Relaxed surfaces of Cu7Ga8Se16 (P-4)

Miller indices refer to the conventional cell with roughly a = 7.9 Å, c = 11.0 Å. A slab's termination, or an adsorbate's site, needn't be the most stable one. Unless it was free, the lattice is the bulk crystal's, which may come from another functional.

A (100) slab (7 Cu, 8 Ga and 16 Se atoms), relaxed in RPBE with the first 15 atoms held:
31
Lattice="8.1058 0 0 0 11.2998 0 0 0 20.2796" pbc="T T F"
Se 4.082 1.408 9.126
Ga 1.992 2.784 9.105
Cu 6.145 2.776 9.131
Se 0.009 7.08 9.115
Se 0.012 1.349 9.209
Se 4.018 7.066 9.153
Cu 2.026 8.524 9.196
Ga 6.054 8.516 9.165
Se 6.064 4.219 11.148
Se 6.157 9.951 11.146
Se 2.042 4.219 11.166
Ga 0 5.65 11.157
Cu 4.053 5.636 11.157
Se 1.949 9.951 11.169
Ga 4.053 11.21 11.157
Se 6.14 4.034 6.933
Se 2.086 9.677 6.936
Se 2.065 4.142 7.038
Se 6.13 9.769 7.031
Ga 4.21 5.173 7.628
Cu 8.07 5.204 7.622
Ga 0.165 10.847 7.63
Cu 4.032 10.846 7.612
Ga 2.22 8.024 12.577
Cu 6.035 8.053 12.596
Cu 1.92 2.486 12.895
Ga 6.229 2.473 12.894
Se 4.063 1.334 13.209
Se 0.061 6.992 13.208
Se 4.124 6.866 13.342
Se 8.104 1.919 14.115

A (100) slab with H added as an adsorbate (7 Cu, 8 Ga, 1 H and 16 Se atoms), relaxed in RPBE with the first 16 atoms held:
32
Lattice="8.1058 0 0 0 11.2998 0 0 0 20.2796" pbc="T T F"
Se 6.14 4.034 5.683
Se 2.086 9.677 5.686
Se 2.065 4.142 5.788
Se 6.13 9.769 5.781
Ga 4.21 5.173 6.378
Cu 8.07 5.204 6.372
Ga 0.165 10.847 6.38
Cu 4.032 10.846 6.362
Se 4.082 1.408 7.876
Ga 1.992 2.784 7.855
Cu 6.145 2.776 7.881
Se 0.009 7.08 7.865
Se 4.018 7.066 7.903
Cu 2.026 8.524 7.946
Ga 6.054 8.516 7.915
Se 0.012 1.349 7.959
Se 5.99 4.309 9.85
Se 2.047 4.247 9.897
Ga 8.104 5.681 9.918
Se 6.158 9.927 9.927
Ga 4.044 11.169 9.858
Se 1.921 9.94 9.995
Cu 3.965 5.917 10.115
Ga 2.225 7.983 11.361
Cu 5.978 8.045 11.386
Ga 6.051 2.565 11.476
Cu 2.085 2.503 11.554
Se 4.095 1.257 12.021
Se 0.038 6.988 11.982
Se 4.11 6.938 12.32
Se 0.001 2.25 12.818
H 7.89 0.786 12.947

A (100) slab with H added as an adsorbate (7 Cu, 8 Ga, 1 H and 16 Se atoms), relaxed in RPBE with the first 16 atoms held:
32
Lattice="8.1058 0 0 0 11.2998 0 0 0 20.2796" pbc="T T F"
Se 6.14 4.034 5.683
Se 2.086 9.677 5.686
Se 2.065 4.142 5.788
Se 6.13 9.769 5.781
Ga 4.21 5.173 6.378
Cu 8.07 5.204 6.372
Ga 0.165 10.847 6.38
Cu 4.032 10.846 6.362
Se 4.082 1.408 7.876
Ga 1.992 2.784 7.855
Cu 6.145 2.776 7.881
Se 0.009 7.08 7.865
Se 4.018 7.066 7.903
Cu 2.026 8.524 7.946
Ga 6.054 8.516 7.915
Se 0.012 1.349 7.959
Se 2.048 4.245 9.893
Se 5.992 4.302 9.851
Ga 8.105 5.673 9.912
Se 6.158 9.926 9.929
Ga 4.044 11.171 9.862
Se 1.919 9.939 9.996
Cu 3.972 5.911 10.111
Ga 2.222 7.984 11.364
Cu 5.969 8.042 11.384
Cu 2.084 2.496 11.547
Ga 6.055 2.558 11.484
Se 4.095 1.256 12.025
Se 0.031 6.984 11.976
Se 4.103 6.929 12.317
Se 0.007 2.07 12.824
H 8.093 3.481 13.295

A (100) slab (7 Cu, 8 Ga and 16 Se atoms), relaxed in RPBE with the first 16 atoms held:
31
Lattice="8.1058 0 0 0 11.2998 0 0 0 20.2796" pbc="T T F"
Se 6.14 4.034 5.683
Se 2.086 9.677 5.686
Se 2.065 4.142 5.788
Se 6.13 9.769 5.781
Ga 4.21 5.173 6.378
Cu 8.07 5.204 6.372
Ga 0.165 10.847 6.38
Cu 4.032 10.846 6.362
Se 4.082 1.408 7.876
Ga 1.992 2.784 7.855
Cu 6.145 2.776 7.881
Se 0.009 7.08 7.865
Se 4.018 7.066 7.903
Cu 2.026 8.524 7.946
Ga 6.054 8.516 7.915
Se 0.012 1.349 7.959
Se 2.045 4.214 9.913
Se 6.019 4.232 9.874
Ga 8.079 5.63 9.92
Se 6.16 9.943 9.905
Ga 4.053 11.233 9.941
Se 1.931 9.958 9.958
Cu 3.999 5.805 10.086
Ga 2.206 8.02 11.346
Cu 6.023 8.058 11.37
Cu 1.923 2.486 11.639
Ga 6.236 2.505 11.623
Se 4.075 1.355 11.981
Se 0.048 6.975 11.966
Se 4.116 6.941 12.23
Se 8.099 1.927 12.851

A (100) slab with OH added as an adsorbate (7 Cu, 8 Ga, 1 H, 1 O and 16 Se atoms), relaxed in RPBE with the first 15 atoms held:
33
Lattice="8.1058 0 0 0 11.2998 0 0 0 20.2796" pbc="T T F"
Se 8.104 1.919 4.914
Se 4.124 6.866 5.687
Se 4.063 1.334 5.821
Se 0.061 6.992 5.821
Cu 1.92 2.486 6.134
Ga 6.229 2.473 6.136
Cu 6.035 8.053 6.433
Ga 2.22 8.024 6.452
Se 2.042 4.219 7.863
Se 6.064 4.219 7.881
Ga 0 5.65 7.872
Cu 4.053 5.636 7.872
Se 1.949 9.951 7.86
Se 6.157 9.951 7.884
Ga 4.053 11.21 7.872
Se 0.013 1.452 9.715
Se 4.11 1.429 9.887
Se 3.975 7.048 9.882
Se 0.009 7.077 9.923
Ga 5.995 8.493 9.877
Ga 2.036 2.85 9.997
Cu 2.02 8.647 9.999
Cu 6.116 2.915 10.054
Ga 0.134 10.944 11.291
Cu 4.047 10.878 11.414
Cu 0.008 5.234 11.479
Se 2.07 4.153 12.047
Ga 4.134 5.637 11.965
Se 6.151 9.811 11.969
Se 6.087 4.177 12.072
Se 2.045 9.829 12.136
O 3.956 6.844 13.343
H 4.471 6.562 14.116

A (111) slab (14 Cu, 16 Ga and 32 Se atoms), relaxed in RPBE with the first 23 atoms held:
62
Lattice="11.4633 0 0 5.7317 12.6704 0 0 0 23.7678" pbc="T T F"
Cu 11.418 11.278 10.238
Cu 2.912 5.03 10.283
Cu 5.777 11.236 10.321
Cu 8.551 4.988 10.365
Se 9.991 3.065 10.935
Se 12.872 9.396 10.924
Se 4.281 3.071 10.953
Se 7.118 9.307 10.969
Cu 8.597 1.137 11.574
Cu 2.866 1.162 11.586
Cu 11.463 7.485 11.58
Se 12.913 5.591 12.199
Se 7.101 5.655 12.206
Se 10.039 11.927 12.182
Se 15.757 11.904 12.195
Ga 8.592 9.987 12.801
Ga 5.774 3.708 12.871
Ga 11.421 3.703 12.882
Ga 14.335 9.948 12.877
Se 4.346 8.068 13.412
Se 1.45 1.779 13.501
Se 7.204 1.76 13.506
Se 10.054 8.085 13.51
Se 10.079 1.85 7.112
Se 4.342 1.863 7.114
Se 7.22 8.176 7.096
Se 12.92 8.205 7.114
Se 10.103 10.678 8.231
Ga 3.287 0.142 8.337
Ga 9.027 0.12 8.331
Se 7.249 4.385 8.281
Se 13.003 4.36 8.277
Ga 6.091 6.499 8.329
Ga 11.883 6.479 8.342
Se 15.872 10.675 8.28
Ga 5.724 2.59 8.97
Ga 11.458 2.573 8.967
Ga 14.363 8.833 8.962
Ga 8.535 8.928 8.992
Se 1.371 0.559 9.749
Se 7.101 0.56 9.728
Se 9.961 6.906 9.744
Se 4.302 6.963 9.839
Ga 8.548 6.096 14.197
Ga 14.232 6.297 14.233
Ga 11.362 12.584 14.216
Ga 17.123 12.551 14.206
Se 4.204 4.239 14.761
Se 7.091 10.543 14.752
Se 12.809 10.585 14.773
Se 10.104 4.275 14.871
Cu 9.022 2.092 15.041
Cu 3.196 1.946 15.115
Cu 6.016 8.202 15.086
Cu 11.841 8.36 15.105
Cu 5.802 5.553 15.771
Cu 8.666 11.887 15.76
Cu 14.406 11.882 15.803
Se 12.908 6.651 16.187
Se 10.389 0.602 16.317
Se 7.558 6.895 16.311
Se 4.659 0.574 16.361

A (111) slab (14 Cu, 16 Ga and 32 Se atoms), relaxed in RPBE with the first 39 atoms held:
62
Lattice="11.4633 0 0 5.7317 12.6704 0 0 0 23.7678" pbc="T T F"
Se 7.22 8.176 5.846
Se 10.079 1.85 5.862
Se 4.342 1.863 5.864
Se 12.92 8.205 5.864
Se 7.249 4.386 7.031
Se 13.003 4.36 7.027
Se 10.103 10.678 6.981
Se 15.872 10.675 7.03
Ga 3.287 0.142 7.087
Ga 9.027 0.12 7.081
Ga 6.091 6.499 7.079
Ga 11.883 6.479 7.092
Ga 5.724 2.59 7.72
Ga 11.458 2.573 7.717
Ga 14.363 8.833 7.712
Ga 8.535 8.928 7.742
Se 1.371 0.559 8.499
Se 7.101 0.56 8.478
Se 9.961 6.906 8.494
Se 4.302 6.963 8.589
Cu 2.912 5.03 9.033
Cu 11.418 11.278 8.988
Cu 8.551 4.988 9.115
Cu 5.777 11.236 9.071
Se 4.281 3.071 9.703
Se 9.991 3.065 9.685
Se 7.118 9.307 9.719
Se 12.872 9.396 9.674
Cu 8.597 1.137 10.324
Cu 2.866 1.162 10.336
Cu 11.463 7.485 10.33
Se 12.913 5.591 10.949
Se 10.039 11.927 10.932
Se 15.757 11.904 10.945
Se 7.101 5.655 10.956
Ga 5.774 3.708 11.621
Ga 11.421 3.703 11.632
Ga 14.335 9.948 11.627
Ga 8.592 9.987 11.551
Se 1.418 1.74 12.234
Se 4.234 7.998 12.229
Se 7.177 1.742 12.256
Se 10.038 8.07 12.25
Ga 8.542 6.082 12.949
Ga 14.144 6.232 13.041
Ga 17.109 12.52 12.968
Ga 11.346 12.563 12.979
Se 4.181 4.207 13.519
Se 7.07 10.507 13.497
Se 12.795 10.567 13.525
Se 10.093 4.254 13.619
Cu 3.162 1.906 13.85
Cu 9.002 2.067 13.783
Cu 5.973 8.153 13.827
Cu 11.812 8.341 13.867
Cu 5.78 5.527 14.522
Cu 8.638 11.856 14.511
Cu 14.382 11.878 14.555
Se 12.785 6.583 14.966
Se 4.626 0.55 15.114
Se 10.373 0.589 15.07
Se 7.537 6.874 15.056

A (111) slab with H added as an adsorbate (14 Cu, 16 Ga, 1 H and 32 Se atoms), relaxed in RPBE with the first 39 atoms held:
63
Lattice="11.4633 0 0 5.7317 12.6704 0 0 0 23.7678" pbc="T T F"
Se 7.22 8.176 5.846
Se 10.079 1.85 5.862
Se 4.342 1.863 5.864
Se 12.92 8.205 5.864
Se 7.249 4.386 7.031
Se 13.003 4.36 7.027
Se 10.103 10.678 6.981
Se 15.872 10.675 7.03
Ga 3.287 0.142 7.087
Ga 9.027 0.12 7.081
Ga 6.091 6.499 7.079
Ga 11.883 6.479 7.092
Ga 5.724 2.59 7.72
Ga 11.458 2.573 7.717
Ga 14.363 8.833 7.712
Ga 8.535 8.928 7.742
Se 1.371 0.559 8.499
Se 7.101 0.56 8.478
Se 9.961 6.906 8.494
Se 4.302 6.963 8.589
Cu 2.912 5.03 9.033
Cu 11.418 11.278 8.988
Cu 8.551 4.988 9.115
Cu 5.777 11.236 9.071
Se 4.281 3.071 9.703
Se 9.991 3.065 9.685
Se 7.118 9.307 9.719
Se 12.872 9.396 9.674
Cu 8.597 1.137 10.324
Cu 2.866 1.162 10.336
Cu 11.463 7.485 10.33
Se 12.913 5.591 10.949
Se 10.039 11.927 10.932
Se 15.757 11.904 10.945
Se 7.101 5.655 10.956
Ga 5.774 3.708 11.621
Ga 11.421 3.703 11.632
Ga 14.335 9.948 11.627
Ga 8.592 9.987 11.551
Se 1.415 1.74 12.23
Se 10.015 8.055 12.246
Se 7.177 1.747 12.268
Se 4.282 8.031 12.251
Ga 8.524 6.091 12.947
Ga 14.265 6.206 12.939
Ga 17.101 12.522 12.973
Ga 11.352 12.567 12.974
Se 4.19 4.198 13.546
Se 7.076 10.514 13.501
Se 12.828 10.595 13.537
Se 10.081 4.261 13.605
Cu 3.145 1.875 13.849
Cu 9.006 2.063 13.794
Cu 11.758 8.432 13.799
Cu 6.011 8.183 13.867
Cu 5.795 5.521 14.536
Cu 8.651 11.848 14.518
Cu 14.41 11.922 14.546
H 12.016 5.667 14.785
Se 12.984 6.79 14.999
Se 4.632 0.551 15.116
Se 10.404 0.611 15.085
Se 7.55 6.859 15.079

A (111) slab with H added as an adsorbate (14 Cu, 16 Ga, 1 H and 32 Se atoms), relaxed in RPBE with the first 38 atoms held:
63
Lattice="11.4633 0 0 5.7317 12.6704 0 0 0 23.7678" pbc="T T F"
Se 4.659 0.574 6.157
Se 10.389 0.602 6.201
Se 7.558 6.895 6.206
Se 12.908 6.651 6.331
Cu 5.802 5.553 6.747
Cu 14.406 11.882 6.715
Cu 8.666 11.887 6.758
Cu 3.196 1.946 7.403
Cu 6.016 8.202 7.432
Cu 11.841 8.36 7.413
Cu 9.022 2.092 7.477
Se 10.104 4.275 7.647
Se 12.809 10.585 7.745
Se 4.204 4.239 7.757
Se 7.091 10.543 7.766
Ga 8.548 6.096 8.321
Ga 14.232 6.297 8.285
Ga 11.362 12.584 8.302
Ga 17.123 12.551 8.312
Se 1.45 1.779 9.017
Se 7.204 1.76 9.011
Se 10.054 8.085 9.008
Se 4.346 8.068 9.106
Ga 5.774 3.708 9.647
Ga 11.421 3.703 9.636
Ga 14.335 9.948 9.641
Ga 8.592 9.987 9.716
Se 12.913 5.591 10.318
Se 7.101 5.655 10.312
Se 10.039 11.927 10.336
Se 15.757 11.904 10.323
Cu 8.597 1.137 10.944
Cu 2.866 1.162 10.932
Cu 11.463 7.485 10.938
Se 7.118 9.307 11.549
Se 4.281 3.071 11.565
Se 9.991 3.065 11.583
Se 12.872 9.396 11.594
Cu 8.408 4.868 12.196
Cu 5.689 11.178 12.242
Cu 2.781 4.955 12.303
Cu 11.367 11.23 12.302
Se 4.222 6.928 12.648
Se 1.331 0.524 12.747
Se 7.092 0.516 12.778
Se 9.942 6.818 12.781
Ga 8.714 8.929 13.33
Ga 5.692 2.506 13.521
Ga 11.439 2.538 13.533
Ga 14.297 8.827 13.549
Ga 3.238 0.134 14.146
Ga 5.968 6.296 14.08
Ga 8.989 0.128 14.206
Ga 11.895 6.435 14.162
Se 7.233 4.3 14.308
Se 12.975 4.304 14.314
Se 15.813 10.65 14.262
Se 10.089 10.671 14.338
H 6.205 9.084 15.201
Se 4.324 1.81 15.403
Se 10.066 1.832 15.421
Se 7.245 8.025 15.362
Se 12.9 8.164 15.416

A (111) slab with OH added as an adsorbate (14 Cu, 16 Ga, 1 H, 1 O and 32 Se atoms), relaxed in RPBE with the first 38 atoms held:
64
Lattice="11.4633 0 0 5.7317 12.6704 0 0 0 23.7678" pbc="T T F"
Se 4.659 0.574 6.157
Se 10.389 0.602 6.201
Se 7.558 6.895 6.206
Se 12.908 6.651 6.331
Cu 5.802 5.553 6.747
Cu 14.406 11.882 6.715
Cu 8.666 11.887 6.758
Cu 3.196 1.946 7.403
Cu 6.016 8.202 7.432
Cu 11.841 8.36 7.413
Cu 9.022 2.092 7.477
Se 10.104 4.275 7.647
Se 12.809 10.585 7.745
Se 4.204 4.239 7.757
Se 7.091 10.543 7.766
Ga 8.548 6.096 8.321
Ga 14.232 6.297 8.285
Ga 11.362 12.584 8.302
Ga 17.123 12.551 8.312
Se 1.45 1.779 9.017
Se 7.204 1.76 9.011
Se 10.054 8.085 9.008
Se 4.346 8.068 9.106
Ga 5.774 3.708 9.647
Ga 11.421 3.703 9.636
Ga 14.335 9.948 9.641
Ga 8.592 9.987 9.716
Se 12.913 5.591 10.318
Se 7.101 5.655 10.312
Se 10.039 11.927 10.336
Se 15.757 11.904 10.323
Cu 8.597 1.137 10.944
Cu 2.866 1.162 10.932
Cu 11.463 7.485 10.938
Se 7.118 9.307 11.549
Se 4.281 3.071 11.565
Se 9.991 3.065 11.583
Se 12.872 9.396 11.594
Cu 8.453 4.904 12.216
Cu 2.794 4.935 12.325
Cu 5.675 11.154 12.263
Cu 11.445 11.299 12.317
Se 1.342 0.495 12.749
Se 9.946 6.837 12.74
Se 4.225 6.889 12.721
Se 7.187 0.527 12.811
Ga 5.744 2.452 13.51
Ga 8.543 8.865 13.514
Ga 11.362 2.449 13.611
Ga 14.351 8.817 13.62
Ga 3.261 0.074 14.165
Ga 6.06 6.432 14.177
Ga 11.861 6.402 14.175
Se 15.832 10.651 14.239
Se 7.208 4.305 14.254
Se 12.934 4.258 14.276
Se 10.105 10.622 14.276
Ga 14.412 12.595 14.834
Se 4.312 1.809 15.37
Se 7.232 8.092 15.398
Se 12.826 8.167 15.395
Se 10.053 1.821 15.492
O 13.311 12.018 16.181
H 6.89 0.002 16.383

A (111) slab with OH added as an adsorbate (14 Cu, 16 Ga, 1 H, 1 O and 32 Se atoms), relaxed in RPBE with the first 39 atoms held:
64
Lattice="11.4633 0 0 5.7317 12.6704 0 0 0 23.7678" pbc="T T F"
Se 7.22 8.176 5.846
Se 10.079 1.85 5.862
Se 4.342 1.863 5.864
Se 12.92 8.205 5.864
Se 7.249 4.386 7.031
Se 13.003 4.36 7.027
Se 10.103 10.678 6.981
Se 15.872 10.675 7.03
Ga 3.287 0.142 7.087
Ga 9.027 0.12 7.081
Ga 6.091 6.499 7.079
Ga 11.883 6.479 7.092
Ga 5.724 2.59 7.72
Ga 11.458 2.573 7.717
Ga 14.363 8.833 7.712
Ga 8.535 8.928 7.742
Se 1.371 0.559 8.499
Se 7.101 0.56 8.478
Se 9.961 6.906 8.494
Se 4.302 6.963 8.589
Cu 2.912 5.03 9.033
Cu 11.418 11.278 8.988
Cu 8.551 4.988 9.115
Cu 5.777 11.236 9.071
Se 4.281 3.071 9.703
Se 9.991 3.065 9.685
Se 7.118 9.307 9.719
Se 12.872 9.396 9.674
Cu 8.597 1.137 10.324
Cu 2.866 1.162 10.336
Cu 11.463 7.485 10.33
Se 12.913 5.591 10.949
Se 10.039 11.927 10.932
Se 15.757 11.904 10.945
Se 7.101 5.655 10.956
Ga 5.774 3.708 11.621
Ga 11.421 3.703 11.632
Ga 14.335 9.948 11.627
Ga 8.592 9.987 11.551
Se 1.415 1.739 12.231
Se 10.014 8.051 12.237
Se 7.188 1.755 12.278
Se 4.257 8.024 12.284
Ga 8.528 6.077 12.948
Ga 14.226 6.192 12.957
Ga 17.098 12.524 12.974
Ga 11.345 12.582 12.978
Se 4.189 4.2 13.548
Se 7.073 10.514 13.5
Se 12.807 10.581 13.531
Se 10.132 4.301 13.622
Cu 9.031 2.117 13.789
Cu 11.75 8.389 13.809
Cu 3.144 1.885 13.854
Cu 6.006 8.182 13.877
Cu 5.779 5.535 14.547
Cu 8.644 11.851 14.522
Cu 14.394 11.897 14.545
Se 12.853 6.719 15
Se 4.626 0.554 15.121
Se 10.377 0.604 15.075
Se 7.555 6.857 15.073
H 14.273 8.465 15.623
O 14.213 7.558 15.976

A (111) slab (14 Cu, 16 Ga and 32 Se atoms), relaxed in RPBE with the first 38 atoms held:
62
Lattice="11.4633 0 0 5.7317 12.6704 0 0 0 23.7678" pbc="T T F"
Se 4.659 0.574 6.157
Se 10.389 0.602 6.201
Se 7.558 6.895 6.206
Se 12.908 6.651 6.331
Cu 5.802 5.553 6.747
Cu 14.406 11.882 6.715
Cu 8.666 11.887 6.758
Cu 3.196 1.946 7.403
Cu 6.016 8.202 7.432
Cu 11.841 8.36 7.413
Cu 9.022 2.092 7.477
Se 10.104 4.275 7.647
Se 12.809 10.585 7.745
Se 4.204 4.239 7.757
Se 7.091 10.543 7.766
Ga 8.548 6.096 8.321
Ga 14.232 6.297 8.285
Ga 11.362 12.584 8.302
Ga 17.123 12.551 8.312
Se 1.45 1.779 9.017
Se 7.204 1.76 9.011
Se 10.054 8.085 9.008
Se 4.346 8.068 9.106
Ga 5.774 3.708 9.647
Ga 11.421 3.703 9.636
Ga 14.335 9.948 9.641
Ga 8.592 9.987 9.716
Se 12.913 5.591 10.318
Se 7.101 5.655 10.312
Se 10.039 11.927 10.336
Se 15.757 11.904 10.323
Cu 8.597 1.137 10.944
Cu 2.866 1.162 10.932
Cu 11.463 7.485 10.938
Se 7.118 9.307 11.549
Se 4.281 3.071 11.565
Se 9.991 3.065 11.583
Se 12.872 9.396 11.594
Cu 8.441 4.907 12.217
Cu 2.799 4.949 12.314
Cu 5.686 11.165 12.263
Cu 11.373 11.226 12.31
Se 1.346 0.511 12.746
Se 4.249 6.892 12.69
Se 9.931 6.852 12.749
Se 7.082 0.526 12.77
Ga 11.439 2.515 13.547
Ga 8.526 8.873 13.517
Ga 5.697 2.54 13.551
Ga 14.331 8.776 13.557
Ga 3.253 0.094 14.171
Ga 9.001 0.075 14.176
Ga 11.838 6.43 14.166
Ga 6.055 6.456 14.186
Se 7.211 4.335 14.281
Se 12.953 4.304 14.298
Se 10.077 10.632 14.305
Se 15.829 10.618 14.272
Se 4.303 1.817 15.396
Se 10.056 1.795 15.401
Se 7.195 8.134 15.407
Se 12.873 8.159 15.395
